Relaxed structures: Mo0.25W0.75S2 on PtSe2

In the stack, the two sheets are strained by up to about 3% to share a cell.

The stack (Mo4Pt13S32Se26W12), relaxed in r2SCAN+rVV10:
87
Lattice="13.0027 0 0 -6.5013 11.2606 0 0 0 23.2217" pbc="T T F"
Se 7.502 0.29 6.954
Se 4.001 1.157 6.955
Se 0.5 2.021 6.956
Se 10.001 2.887 6.955
Se 6.501 3.755 6.954
Se 3.001 4.619 6.954
Se -0.502 5.485 6.955
Se 9 6.352 6.953
Se 5.502 7.217 6.954
Se 2.002 8.083 6.954
Se -1.501 8.952 6.954
Se -5.002 9.817 6.955
Se 4.502 10.683 6.955
Pt 0 0 8.33
Pt 9.503 0.867 8.328
Pt 6.001 1.734 8.326
Pt 2.501 2.599 8.329
Pt -1.001 3.465 8.329
Pt 8.501 4.332 8.327
Pt 5.001 5.197 8.327
Pt 1.5 6.062 8.325
Pt -2.003 6.93 8.325
Pt 7.5 7.796 8.327
Pt 4.001 8.661 8.326
Pt 0.501 9.529 8.324
Pt -3.002 10.396 8.326
Se 2.001 0.581 9.7
Se 11.503 1.443 9.701
Se 8.004 2.311 9.699
Se 4.503 3.179 9.7
Se 0.996 4.042 9.699
Se -2.506 4.909 9.699
Se 7.001 5.775 9.702
Se 3.501 6.636 9.697
Se -0.004 7.506 9.691
Se -3.503 8.377 9.696
Se 6.002 9.238 9.701
Se 2.505 10.101 9.694
Se -0.998 10.977 9.693
S 3.559 2.044 13.124
S 10.058 2.047 13.124
S 0.311 2.052 13.118
S 6.806 2.051 13.122
S -1.306 4.86 13.123
S 1.936 4.864 13.123
S 5.191 4.861 13.117
S 8.433 4.858 13.118
S -2.937 7.676 13.126
S 0.312 7.678 13.137
S 3.561 7.687 13.124
S 6.812 7.675 13.122
S -4.561 10.485 13.122
S -1.321 10.486 13.131
S 1.934 10.492 13.13
S 5.181 10.492 13.12
Mo 0.31 0.17 14.658
W 3.56 0.161 14.661
Mo 6.81 0.171 14.664
W 10.062 0.163 14.66
W -1.308 2.988 14.659
W 1.928 2.989 14.658
W 5.191 2.989 14.659
W 8.429 2.989 14.658
Mo -2.939 5.798 14.661
W 0.312 5.791 14.662
Mo 3.562 5.802 14.66
W 6.812 5.792 14.658
W -4.558 8.617 14.66
W -1.322 8.618 14.665
W 1.943 8.621 14.665
W 5.18 8.621 14.659
S 3.559 2.047 16.193
S 10.061 2.047 16.192
S 0.311 2.051 16.196
S 6.811 2.053 16.198
S -1.31 4.859 16.198
S 1.933 4.859 16.197
S 5.191 4.86 16.196
S 8.433 4.859 16.195
S -2.941 7.681 16.199
S 0.31 7.676 16.197
S 3.562 7.682 16.198
S 6.811 7.677 16.192
S -4.562 10.49 16.197
S -1.32 10.49 16.199
S 1.94 10.491 16.2
S 5.183 10.49 16.196
